Relaxed structures: Rb4BeP2

In Rb4BeP2, a fraction x of the Rb atoms was replaced by K. Every composition used one cell of 7 atoms with 4 of these sites, and the atoms and the lattice relaxed.

Rb4BeP2 (R-3m), relaxed in LDA (GPAW):
{"group": "R-3m", "cell": {"a": 5.631, "c": 25.298}, "sites": [["Be", "3a", 0, 0, 0], ["P", "6c", 0, 0, 0.0781], ["Rb", "6c", 0, 0, 0.2087], ["Rb", "6c", 0, 0, 0.3728]]}

Rb4BeP2 (R-3m), relaxed in r2SCAN+D3(BJ)-ATM (our DFT code):
{"group": "R-3m", "cell": {"a": 5.779, "c": 25.748}, "sites": [["Be", "3a", 0, 0, 0], ["P", "6c", 0, 0, 0.0771], ["Rb", "6c", 0, 0, 0.2086], ["Rb", "6c", 0, 0, 0.3724]]}

KRb3BeP2 (R3m), relaxed in PBEsol (our DFT code):
{"group": "R3m", "cell": {"a": 5.715, "c": 25.26}, "sites": [["Be", "3a", 0, 0, 0.9993], ["K", "3a", 0, 0, 0.7917], ["P", "3a", 0, 0, 0.0783], ["P", "3a", 0, 0, 0.9206], ["Rb", "3a", 0, 0, 0.2089], ["Rb", "3a", 0, 0, 0.3754], ["Rb", "3a", 0, 0, 0.6258]]}

KRb3BeP2 (R3m), relaxed in LDA (GPAW):
{"group": "R3m", "cell": {"a": 5.602, "c": 24.874}, "sites": [["Be", "3a", 0, 0, 0.0007], ["K", "3a", 0, 0, 0.2084], ["P", "3a", 0, 0, 0.0799], ["P", "3a", 0, 0, 0.9211], ["Rb", "3a", 0, 0, 0.3733], ["Rb", "3a", 0, 0, 0.6257], ["Rb", "3a", 0, 0, 0.7909]]}

KRb3BeP2 (R3m), relaxed in r2SCAN+D3(BJ)-ATM (our DFT code):
{"group": "R3m", "cell": {"a": 5.749, "c": 25.294}, "sites": [["Be", "3a", 0, 0, 0.9993], ["K", "3a", 0, 0, 0.7917], ["P", "3a", 0, 0, 0.0779], ["P", "3a", 0, 0, 0.921], ["Rb", "3a", 0, 0, 0.209], ["Rb", "3a", 0, 0, 0.3742], ["Rb", "3a", 0, 0, 0.6269]]}

Rb2K2BeP2 (R3m), relaxed in PBEsol (our DFT code):
{"group": "R3m", "cell": {"a": 5.63, "c": 25.372}, "sites": [["Be", "3a", 0, 0, 0.0011], ["K", "3a", 0, 0, 0.6229], ["K", "3a", 0, 0, 0.7914], ["P", "3a", 0, 0, 0.0796], ["P", "3a", 0, 0, 0.9227], ["Rb", "3a", 0, 0, 0.2091], ["Rb", "3a", 0, 0, 0.3733]]}

Rb2K2BeP2 (R3m), relaxed in LDA (GPAW):
{"group": "R3m", "cell": {"a": 5.517, "c": 24.991}, "sites": [["Be", "3a", 0, 0, 0.0012], ["K", "3a", 0, 0, 0.6231], ["K", "3a", 0, 0, 0.7916], ["P", "3a", 0, 0, 0.0802], ["P", "3a", 0, 0, 0.9222], ["Rb", "3a", 0, 0, 0.2093], ["Rb", "3a", 0, 0, 0.3723]]}

Rb2K2BeP2 (R3m), relaxed in r2SCAN+D3(BJ)-ATM (our DFT code):
{"group": "R3m", "cell": {"a": 5.656, "c": 25.419}, "sites": [["Be", "3a", 0, 0, 0.0012], ["K", "3a", 0, 0, 0.6237], ["K", "3a", 0, 0, 0.7917], ["P", "3a", 0, 0, 0.0792], ["P", "3a", 0, 0, 0.9232], ["Rb", "3a", 0, 0, 0.2091], ["Rb", "3a", 0, 0, 0.3718]]}

K3RbBeP2 (R3m), relaxed in PBEsol (our DFT code):
{"group": "R3m", "cell": {"a": 5.596, "c": 24.921}, "sites": [["Be", "3a", 0, 0, 0.0017], ["K", "3a", 0, 0, 0.2089], ["K", "3a", 0, 0, 0.6207], ["K", "3a", 0, 0, 0.7917], ["P", "3a", 0, 0, 0.0815], ["P", "3a", 0, 0, 0.9218], ["Rb", "3a", 0, 0, 0.3738]]}

K3RbBeP2 (R3m), relaxed in LDA (GPAW):
{"group": "R3m", "cell": {"a": 5.48, "c": 24.528}, "sites": [["Be", "3a", 0, 0, 0.9981], ["K", "3a", 0, 0, 0.2083], ["K", "3a", 0, 0, 0.379], ["K", "3a", 0, 0, 0.7908], ["P", "3a", 0, 0, 0.0787], ["P", "3a", 0, 0, 0.9178], ["Rb", "3a", 0, 0, 0.6272]]}

K3RbBeP2 (R3m), relaxed in r2SCAN+D3(BJ)-ATM (our DFT code):
{"group": "R3m", "cell": {"a": 5.618, "c": 24.927}, "sites": [["Be", "3a", 0, 0, 0.0018], ["K", "3a", 0, 0, 0.209], ["K", "3a", 0, 0, 0.6215], ["K", "3a", 0, 0, 0.7918], ["P", "3a", 0, 0, 0.0812], ["P", "3a", 0, 0, 0.9222], ["Rb", "3a", 0, 0, 0.3725]]}

K4BeP2 (R-3m), relaxed in LDA (GPAW):
{"group": "R-3m", "cell": {"a": 5.392, "c": 24.604}, "sites": [["Be", "3a", 0, 0, 0], ["K", "6c", 0, 0, 0.2086], ["K", "6c", 0, 0, 0.3768], ["P", "6c", 0, 0, 0.0801]]}
